Relaxed structures from a DFT study of CH2C(CH)CH2 adsorbed on Mo(111)

They can include metastable forms and reference structures, such as a clean host or a free molecule. Learned potentials proposed many of the starting structures, and made any amorphous part.

A slab (C4H5Mo84), relaxed in rev-vdW-DF2 with the first 42 atoms held:
93
Lattice="11.7814 0 0 -5.8907 10.203 0 0 0 25" pbc="T T F"
Mo 9.257 0.486 6
Mo 1.683 1.943 6
Mo 5.891 3.401 6
Mo -1.683 4.859 6
Mo 2.525 6.316 6
Mo 6.732 7.774 6
Mo -0.841 9.231 6
Mo 6.732 0.972 6.909
Mo -0.841 2.429 6.909
Mo 3.366 3.887 6.909
Mo 7.574 5.344 6.909
Mo 0 6.802 6.909
Mo 4.208 8.26 6.909
Mo -3.366 9.717 6.909
Mo 0 0 7.818
Mo 4.208 1.458 7.818
Mo 8.415 2.915 7.818
Mo 0.842 4.373 7.818
Mo 5.049 5.83 7.818
Mo -2.525 7.288 7.818
Mo 1.683 8.745 7.818
Mo 9.257 0.486 8.727
Mo 1.683 1.943 8.727
Mo 5.891 3.401 8.727
Mo -1.683 4.859 8.727
Mo 2.525 6.316 8.727
Mo 6.732 7.774 8.727
Mo -0.841 9.231 8.727
Mo 6.732 0.972 9.636
Mo -0.841 2.429 9.636
Mo 3.366 3.887 9.636
Mo 7.574 5.344 9.636
Mo 0 6.802 9.636
Mo 4.208 8.26 9.636
Mo -3.366 9.717 9.636
Mo 0 0 10.545
Mo 4.208 1.458 10.545
Mo 8.415 2.915 10.545
Mo 0.842 4.373 10.545
Mo 5.049 5.83 10.545
Mo -2.525 7.288 10.545
Mo 1.683 8.745 10.545
Mo 9.254 0.488 11.466
Mo 1.679 1.944 11.467
Mo 5.892 3.406 11.466
Mo -1.686 4.855 11.459
Mo 2.528 6.319 11.465
Mo 6.735 7.779 11.474
Mo -0.842 9.226 11.463
Mo 6.719 0.969 12.389
Mo -0.847 2.414 12.386
Mo 3.373 3.882 12.389
Mo 7.571 5.345 12.394
Mo -0.002 6.8 12.389
Mo 4.212 8.264 12.409
Mo -3.366 9.716 12.383
Mo 0.026 -0.001 13.308
Mo 4.186 1.44 13.259
Mo 8.403 2.907 13.292
Mo 0.841 4.374 13.288
Mo 5.041 5.829 13.299
Mo -2.533 7.296 13.287
Mo 1.68 8.747 13.295
Mo 1.692 1.952 14.199
Mo -1.696 4.846 14.242
Mo -0.855 9.252 14.237
Mo 9.24 0.477 14.276
Mo 5.863 3.381 14.27
Mo 2.516 6.335 14.269
Mo 6.715 7.798 14.27
Mo 6.685 0.984 15.04
Mo -0.844 2.424 15.001
Mo 3.363 3.88 15.017
Mo 7.564 5.35 15.008
Mo -0.02 6.799 15.005
Mo 4.207 8.274 15.043
Mo -3.327 9.675 15.172
Mo 8.407 2.916 15.738
Mo 0.818 4.403 15.732
Mo 5.037 5.815 15.742
Mo 1.681 8.745 15.738
Mo -0.008 0.074 15.832
Mo -2.524 7.248 15.765
Mo 4.255 1.502 15.889
C 1.731 0.724 16.951
H 1.683 1.809 17.159
C -2.886 8.835 17.378
C 2.91 0.107 17.492
H -3.759 8.339 17.837
H -1.932 8.464 17.804
C 4.014 0.888 18.009
H 3.752 1.863 18.447
H 4.818 0.361 18.528

A slab (C4H5Mo84), relaxed in rev-vdW-DF2 with the first 42 atoms held:
93
Lattice="11.7814 0 0 -5.8907 10.203 0 0 0 25" pbc="T T F"
Mo 9.257 0.486 6
Mo 1.683 1.943 6
Mo 5.891 3.401 6
Mo -1.683 4.859 6
Mo 2.525 6.316 6
Mo 6.732 7.774 6
Mo -0.841 9.231 6
Mo 6.732 0.972 6.909
Mo -0.841 2.429 6.909
Mo 3.366 3.887 6.909
Mo 7.574 5.344 6.909
Mo 0 6.802 6.909
Mo 4.208 8.26 6.909
Mo -3.366 9.717 6.909
Mo 0 0 7.818
Mo 4.208 1.458 7.818
Mo 8.415 2.915 7.818
Mo 0.842 4.373 7.818
Mo 5.049 5.83 7.818
Mo -2.525 7.288 7.818
Mo 1.683 8.745 7.818
Mo 9.257 0.486 8.727
Mo 1.683 1.943 8.727
Mo 5.891 3.401 8.727
Mo -1.683 4.859 8.727
Mo 2.525 6.316 8.727
Mo 6.732 7.774 8.727
Mo -0.841 9.231 8.727
Mo 6.732 0.972 9.636
Mo -0.841 2.429 9.636
Mo 3.366 3.887 9.636
Mo 7.574 5.344 9.636
Mo 0 6.802 9.636
Mo 4.208 8.26 9.636
Mo -3.366 9.717 9.636
Mo 0 0 10.545
Mo 4.208 1.458 10.545
Mo 8.415 2.915 10.545
Mo 0.842 4.373 10.545
Mo 5.049 5.83 10.545
Mo -2.525 7.288 10.545
Mo 1.683 8.745 10.545
Mo 9.26 0.489 11.467
Mo 1.68 1.948 11.457
Mo 5.894 3.397 11.474
Mo -1.681 4.861 11.468
Mo 2.528 6.314 11.466
Mo 6.732 7.769 11.467
Mo -0.846 9.236 11.464
Mo 6.732 0.965 12.383
Mo -0.849 2.434 12.387
Mo 3.368 3.882 12.393
Mo 7.577 5.33 12.409
Mo 0.005 6.809 12.392
Mo 4.203 8.25 12.388
Mo -3.364 9.714 12.387
Mo 4.216 1.456 13.29
Mo 8.394 2.885 13.307
Mo 0.835 4.384 13.293
Mo 5.046 5.832 13.3
Mo -2.524 7.285 13.297
Mo 1.675 8.766 13.256
Mo 5.889 10.196 13.286
Mo 9.253 0.463 14.197
Mo 1.67 1.955 14.236
Mo -0.824 9.227 14.24
Mo 5.906 3.397 14.269
Mo -1.69 4.872 14.278
Mo 2.514 6.346 14.274
Mo 6.744 7.764 14.269
Mo -0.852 2.424 14.998
Mo 3.364 3.882 15.008
Mo 7.578 5.33 15.039
Mo 0.03 6.832 15.043
Mo 4.198 8.26 15.018
Mo -3.365 9.729 15.005
Mo 6.678 0.947 15.172
Mo 0.835 4.365 15.737
Mo 5.034 5.839 15.743
Mo -2.531 7.279 15.738
Mo -5.858 10.193 15.733
Mo 4.164 1.465 15.77
Mo 8.471 2.877 15.825
Mo 1.693 8.68 15.894
C 8.166 1.05 16.957
H 9.131 0.555 17.174
C 5.718 0.988 17.374
C 7.043 0.336 17.494
H 4.92 0.344 17.796
H 5.718 1.992 17.835
C 1.276 9.191 18.011
H 0.416 8.759 18.528
H 2.25 8.934 18.456

A slab (C4H5Mo84), relaxed in rev-vdW-DF2 with the first 42 atoms held:
93
Lattice="11.7814 0 0 -5.8907 10.203 0 0 0 25" pbc="T T F"
Mo 9.257 0.486 6
Mo 1.683 1.943 6
Mo 5.891 3.401 6
Mo -1.683 4.859 6
Mo 2.525 6.316 6
Mo 6.732 7.774 6
Mo -0.841 9.231 6
Mo 6.732 0.972 6.909
Mo -0.841 2.429 6.909
Mo 3.366 3.887 6.909
Mo 7.574 5.344 6.909
Mo 0 6.802 6.909
Mo 4.208 8.26 6.909
Mo -3.366 9.717 6.909
Mo 0 0 7.818
Mo 4.208 1.458 7.818
Mo 8.415 2.915 7.818
Mo 0.842 4.373 7.818
Mo 5.049 5.83 7.818
Mo -2.525 7.288 7.818
Mo 1.683 8.745 7.818
Mo 9.257 0.486 8.727
Mo 1.683 1.943 8.727
Mo 5.891 3.401 8.727
Mo -1.683 4.859 8.727
Mo 2.525 6.316 8.727
Mo 6.732 7.774 8.727
Mo -0.841 9.231 8.727
Mo 6.732 0.972 9.636
Mo -0.841 2.429 9.636
Mo 3.366 3.887 9.636
Mo 7.574 5.344 9.636
Mo 0 6.802 9.636
Mo 4.208 8.26 9.636
Mo -3.366 9.717 9.636
Mo 0 0 10.545
Mo 4.208 1.458 10.545
Mo 8.415 2.915 10.545
Mo 0.842 4.373 10.545
Mo 5.049 5.83 10.545
Mo -2.525 7.288 10.545
Mo 1.683 8.745 10.545
Mo 9.249 0.487 11.466
Mo 1.68 1.938 11.452
Mo 5.894 3.408 11.46
Mo -1.684 4.867 11.469
Mo 2.523 6.315 11.467
Mo 6.739 7.778 11.471
Mo -0.84 9.222 11.467
Mo 6.723 0.971 12.392
Mo -0.844 2.43 12.376
Mo 3.376 3.884 12.37
Mo 7.579 5.351 12.394
Mo -0.004 6.791 12.416
Mo 4.204 8.257 12.397
Mo -3.35 9.703 12.38
Mo 4.204 1.45 13.252
Mo 8.41 2.919 13.29
Mo 0.849 4.368 13.301
Mo 5.037 5.828 13.292
Mo -2.529 7.319 13.321
Mo 1.663 8.736 13.305
Mo 5.886 10.195 13.278
Mo 1.697 1.915 14.128
Mo 9.223 0.484 14.267
Mo 5.888 3.396 14.255
Mo -1.679 4.876 14.281
Mo 2.489 6.294 14.263
Mo 6.722 7.799 14.285
Mo -0.858 9.261 14.284
Mo 6.718 0.972 15.035
Mo -0.829 2.431 14.997
Mo 3.377 3.879 15.042
Mo 7.57 5.353 15.016
Mo 4.172 8.255 15.015
Mo -0.014 6.786 15.055
Mo -3.406 9.775 15.136
Mo 8.411 2.924 15.735
Mo 5.083 5.864 15.739
Mo 11.731 0.019 15.751
Mo 0.937 4.133 15.831
Mo -2.52 7.258 15.764
Mo 1.674 8.73 15.753
Mo 4.271 1.53 15.863
C 2.503 2.954 16.976
C 1.681 0.488 17.259
H 0.656 0.934 17.466
C 2.646 1.586 17.496
H 3.086 3.628 17.644
H -4.057 9.868 17.975
C 3.888 1.243 18.1
H 4.535 2.047 18.473
H 4.036 0.263 18.558

A slab (C4H5Mo84), relaxed in rev-vdW-DF2 with the first 42 atoms held:
93
Lattice="11.7814 0 0 -5.8907 10.203 0 0 0 25" pbc="T T F"
Mo 9.257 0.486 6
Mo 1.683 1.943 6
Mo 5.891 3.401 6
Mo -1.683 4.859 6
Mo 2.525 6.316 6
Mo 6.732 7.774 6
Mo -0.841 9.231 6
Mo 6.732 0.972 6.909
Mo -0.841 2.429 6.909
Mo 3.366 3.887 6.909
Mo 7.574 5.344 6.909
Mo 0 6.802 6.909
Mo 4.208 8.26 6.909
Mo -3.366 9.717 6.909
Mo 0 0 7.818
Mo 4.208 1.458 7.818
Mo 8.415 2.915 7.818
Mo 0.842 4.373 7.818
Mo 5.049 5.83 7.818
Mo -2.525 7.288 7.818
Mo 1.683 8.745 7.818
Mo 9.257 0.486 8.727
Mo 1.683 1.943 8.727
Mo 5.891 3.401 8.727
Mo -1.683 4.859 8.727
Mo 2.525 6.316 8.727
Mo 6.732 7.774 8.727
Mo -0.841 9.231 8.727
Mo 6.732 0.972 9.636
Mo -0.841 2.429 9.636
Mo 3.366 3.887 9.636
Mo 7.574 5.344 9.636
Mo 0 6.802 9.636
Mo 4.208 8.26 9.636
Mo -3.366 9.717 9.636
Mo 0 0 10.545
Mo 4.208 1.458 10.545
Mo 8.415 2.915 10.545
Mo 0.842 4.373 10.545
Mo 5.049 5.83 10.545
Mo -2.525 7.288 10.545
Mo 1.683 8.745 10.545
Mo 9.259 0.479 11.468
Mo 1.685 1.943 11.468
Mo 5.895 3.401 11.453
Mo -1.688 4.861 11.468
Mo 2.518 6.316 11.461
Mo 6.741 7.781 11.466
Mo -0.848 9.228 11.47
Mo 6.729 0.963 12.375
Mo -0.841 2.422 12.398
Mo 3.355 3.891 12.37
Mo 7.577 5.36 12.377
Mo -0.013 6.795 12.395
Mo 4.208 8.244 12.396
Mo -3.362 9.715 12.415
Mo 5.052 5.832 13.249
Mo 4.202 1.467 13.296
Mo 8.417 2.915 13.275
Mo 0.843 4.365 13.296
Mo -2.557 7.272 13.318
Mo 1.675 8.739 13.288
Mo -5.882 10.194 13.305
Mo 5.897 3.426 14.126
Mo 9.264 0.461 14.275
Mo 1.708 1.927 14.269
Mo -1.712 4.844 14.284
Mo 2.519 6.319 14.261
Mo 6.702 7.742 14.281
Mo -0.872 9.229 14.275
Mo 6.711 0.981 14.998
Mo -0.833 2.404 15.019
Mo 3.364 3.897 15.042
Mo -0.021 6.795 15.017
Mo 4.198 8.249 15.037
Mo 7.536 5.278 15.127
Mo -3.359 9.716 15.053
Mo 8.409 2.864 15.747
Mo 0.783 4.383 15.741
Mo 1.656 8.736 15.734
Mo 4.354 1.664 15.838
Mo -2.52 7.319 15.765
Mo -5.886 10.2 15.752
Mo 4.937 5.851 15.86
C 4.6 3.587 16.985
C 7.137 4.147 17.257
H 7.283 3.041 17.475
C 5.701 4.414 17.497
H 3.72 3.755 17.646
H 7.768 4.705 17.967
C 5.361 5.659 18.098
H 4.339 5.802 18.471
H 6.128 6.285 18.558

A slab (C4H5Mo84), relaxed in rev-vdW-DF2 with the first 42 atoms held:
93
Lattice="11.7814 0 0 -5.8907 10.203 0 0 0 25" pbc="T T F"
Mo 9.257 0.486 6
Mo 1.683 1.943 6
Mo 5.891 3.401 6
Mo -1.683 4.859 6
Mo 2.525 6.316 6
Mo 6.732 7.774 6
Mo -0.841 9.231 6
Mo 6.732 0.972 6.909
Mo -0.841 2.429 6.909
Mo 3.366 3.887 6.909
Mo 7.574 5.344 6.909
Mo 0 6.802 6.909
Mo 4.208 8.26 6.909
Mo -3.366 9.717 6.909
Mo 0 0 7.818
Mo 4.208 1.458 7.818
Mo 8.415 2.915 7.818
Mo 0.842 4.373 7.818
Mo 5.049 5.83 7.818
Mo -2.525 7.288 7.818
Mo 1.683 8.745 7.818
Mo 9.257 0.486 8.727
Mo 1.683 1.943 8.727
Mo 5.891 3.401 8.727
Mo -1.683 4.859 8.727
Mo 2.525 6.316 8.727
Mo 6.732 7.774 8.727
Mo -0.841 9.231 8.727
Mo 6.732 0.972 9.636
Mo -0.841 2.429 9.636
Mo 3.366 3.887 9.636
Mo 7.574 5.344 9.636
Mo 0 6.802 9.636
Mo 4.208 8.26 9.636
Mo -3.366 9.717 9.636
Mo 0 0 10.545
Mo 4.208 1.458 10.545
Mo 8.415 2.915 10.545
Mo 0.842 4.373 10.545
Mo 5.049 5.83 10.545
Mo -2.525 7.288 10.545
Mo 1.683 8.745 10.545
Mo 9.251 0.48 11.471
Mo 1.674 1.943 11.461
Mo 5.894 3.398 11.452
Mo -1.681 4.863 11.458
Mo 2.525 6.322 11.473
Mo 6.732 7.777 11.469
Mo -0.835 9.227 11.468
Mo 6.729 0.95 12.379
Mo -0.847 2.425 12.392
Mo 3.354 3.878 12.371
Mo 7.571 5.349 12.375
Mo 0.005 6.811 12.396
Mo 4.205 8.248 12.421
Mo -3.365 9.717 12.399
Mo 4.205 1.452 13.249
Mo 8.414 2.907 13.274
Mo 0.852 4.374 13.288
Mo 5.04 5.822 13.299
Mo -2.529 7.295 13.294
Mo 1.675 8.774 13.322
Mo 5.882 10.196 13.303
Mo 5.886 3.365 14.125
Mo -1.666 4.872 14.25
Mo 9.237 0.502 14.283
Mo 1.685 1.929 14.262
Mo 2.544 6.331 14.282
Mo 6.714 7.775 14.279
Mo -0.86 9.272 14.294
Mo -0.843 2.439 15.011
Mo 3.356 3.87 15.041
Mo 7.56 5.334 14.994
Mo 0.005 6.819 15.016
Mo -3.377 9.709 15.04
Mo 6.715 1.042 15.133
Mo 4.21 8.248 15.056
Mo 8.419 2.966 15.75
Mo 0.78 4.378 15.739
Mo -2.526 7.271 15.741
Mo 5.869 10.201 15.749
Mo 5.1 5.58 15.825
Mo 1.678 8.717 15.762
Mo 4.098 1.465 15.87
C 4.604 3.682 16.974
C 6.772 2.255 17.264
C 5.336 2.522 17.5
H 7.305 3.236 17.477
H 3.719 3.844 17.631
H 7.158 1.51 17.978
C 4.57 1.485 18.107
H 3.565 1.72 18.481
H 5.061 0.627 18.568
